Relaxed point defects in HgCdTe2 (P-4m2)

Each is one defect in a periodic cell, named by the atoms that it adds and removes. Nearby atoms may have rearranged, and its site needn't be the most stable one. Unless it was free, the lattice is the bulk crystal's, which may come from another functional.

Cd in place of one Te atom (Cd13Hg12Te23), loosely relaxed in r2SCAN+rVV10:
48
Lattice="-4.6147 -9.2294 -6.5109 4.6147 -9.2294 6.5109 -9.2294 4.6147 6.5109" pbc="T T T"
Cd -7.356 -6.931 -3.169
Te -6.928 -4.586 -1.721
Te -2.318 -4.537 -1.657
Te -6.877 -9.202 -1.643
Te -2.263 -9.186 -1.601
Te -2.023 -13.802 -1.484
Hg -4.504 -13.734 -0.24
Hg -4.652 -4.734 -0.051
Hg -9.18 -9.254 0.036
Hg -0.034 -4.617 0.005
Hg -4.575 -9.195 0.052
Hg -9.149 -4.584 0.108
Hg -0.002 -9.476 0.19
Hg -1.494 -15.957 0.809
Te -0.051 -11.958 1.418
Te -4.603 -11.536 1.614
Te 0.018 -6.958 1.59
Te -4.51 -2.336 1.551
Te -8.886 -2.212 1.612
Te -9.197 -6.923 1.66
Te -4.636 -6.912 1.701
Te 0.069 -2.251 1.661
Cd -2.196 -11.456 3.124
Cd 2.065 -11.467 3.133
Cd -2.256 -6.878 3.239
Cd 2.29 -6.719 3.248
Cd -2.28 -2.285 3.243
Cd -6.871 -11.343 3.267
Cd -11.475 -6.929 3.338
Cd -6.93 -6.92 3.359
Cd -11.084 -2.274 3.394
Cd -6.663 -2.282 3.358
Te -2.303 -9.209 4.831
Te 2.201 -9.16 4.812
Te -6.951 -4.59 4.947
Te -2.335 -4.582 4.869
Te -6.894 0.057 4.928
Te -6.899 -13.695 4.956
Te -7.181 -9.182 5.01
Hg -4.722 -9.187 6.306
Hg -0.07 -9.16 6.599
Hg -4.635 -4.665 6.565
Hg -7.864 -10.867 7.572
Te -0.336 -6.785 8.106
Te -4.742 -6.97 8.172
Te -4.59 -2.32 8.169
Cd -2.532 -6.822 9.887
Cd -4.685 -4.775 12.839

Cd in place of one Te atom (Cd13Hg12Te23, charge -3, atomic moments summing to 0.6 μB), relaxed in r2SCAN+rVV10:
48
Lattice="-4.6147 -9.2294 -6.5109 4.6147 -9.2294 6.5109 -9.2294 4.6147 6.5109" pbc="T T T"
Cd -5.139 -8.691 -5.166
Cd -3.209 -7.066 -3.521
Cd -6.616 -7.031 -3.41
Cd -2.35 -11.544 -3.238
Te -2.367 -4.757 -1.851
Te -2.266 -9.139 -1.704
Te -2.089 -13.807 -1.62
Te -6.985 -9.282 -1.588
Te -6.942 -4.711 -1.646
Hg -4.575 -9.337 -0.086
Hg -4.563 -4.596 -0.083
Hg -0.104 -4.626 -0.144
Hg -9.298 -4.497 -0.067
Hg -0.035 -9.195 0.068
Hg -1.036 -14.332 1.275
Te -4.501 -11.626 1.594
Te 0.175 -11.506 1.628
Te -4.574 -6.951 1.563
Te -9.259 -6.873 1.61
Te -4.57 -2.31 1.606
Te 0.021 -2.287 1.559
Te 0.062 -6.855 1.694
Te -9.405 -2.335 1.778
Cd -2.144 -11.59 3.227
Cd -2.299 -6.979 3.246
Cd -6.897 -6.881 3.173
Cd -6.941 -2.307 3.155
Cd -6.786 -11.589 3.257
Cd -2.234 -2.373 3.265
Cd 2.324 -11.394 3.434
Cd 2.326 -6.949 3.391
Te -6.928 -9.186 4.787
Te -6.905 -0.017 4.844
Te -7.057 -13.874 4.923
Te -2.294 -9.286 4.902
Te -2.307 -4.68 4.911
Te -6.932 -4.59 4.851
Te 2.616 -9.146 5.165
Hg 0.098 -9.188 6.415
Hg 0.153 -4.733 6.383
Hg -4.686 -9.37 6.504
Hg -4.659 -4.683 6.546
Hg -8.084 -11.303 6.618
Hg -4.651 -0.047 6.604
Te -4.642 -6.995 8.178
Te 0.04 -6.957 8.183
Te -4.597 -2.379 8.214
Cd -2.285 -6.881 9.753
